Relaxed crystal structures

SrTi2O5 (C2), relaxed in r2SCAN:
{"group": "C2", "cell": {"a": 16.693, "b": 3.867, "c": 9.293, "beta": 102.14}, "sites": [["Sr", "2a", 0, 0, 0], ["Sr", "4c", 0.1409, 0.9986, 0.5013], ["Ti", "4c", 0.0384, 0.4763, 0.7088], ["Ti", "4c", 0.162, 0.5045, 0.1957], ["Ti", "4c", 0.2068, 0.5074, 0.8715], ["O", "2b", 0, 0.5102, 0.5], ["O", "4c", 0.0356, 0.0101, 0.7092], ["O", "4c", 0.0512, 0.5087, 0.1911], ["O", "4c", 0.1095, 0.5044, 0.9291], ["O", "4c", 0.154, 0.5034, 0.6804], ["O", "4c", 0.1725, 0.0051, 0.1638], ["O", "4c", 0.202, 0.502, 0.3851], ["O", "4c", 0.2356, 0.0058, 0.8964]]}

ThTi2O6 (C2/c), relaxed in r2SCAN:
{"group": "C2/c", "cell": {"a": 10.824, "b": 8.594, "c": 5.199, "beta": 115.1}, "sites": [["Th", "4e", 0, 0.1904, 0.25], ["Ti", "8f", 0.2308, 0.4182, 0.9409], ["O", "8f", 0.1369, 0.0413, 0.6524], ["O", "8f", 0.1406, 0.2577, 0.0317], ["O", "8f", 0.1395, 0.411, 0.5326]]}
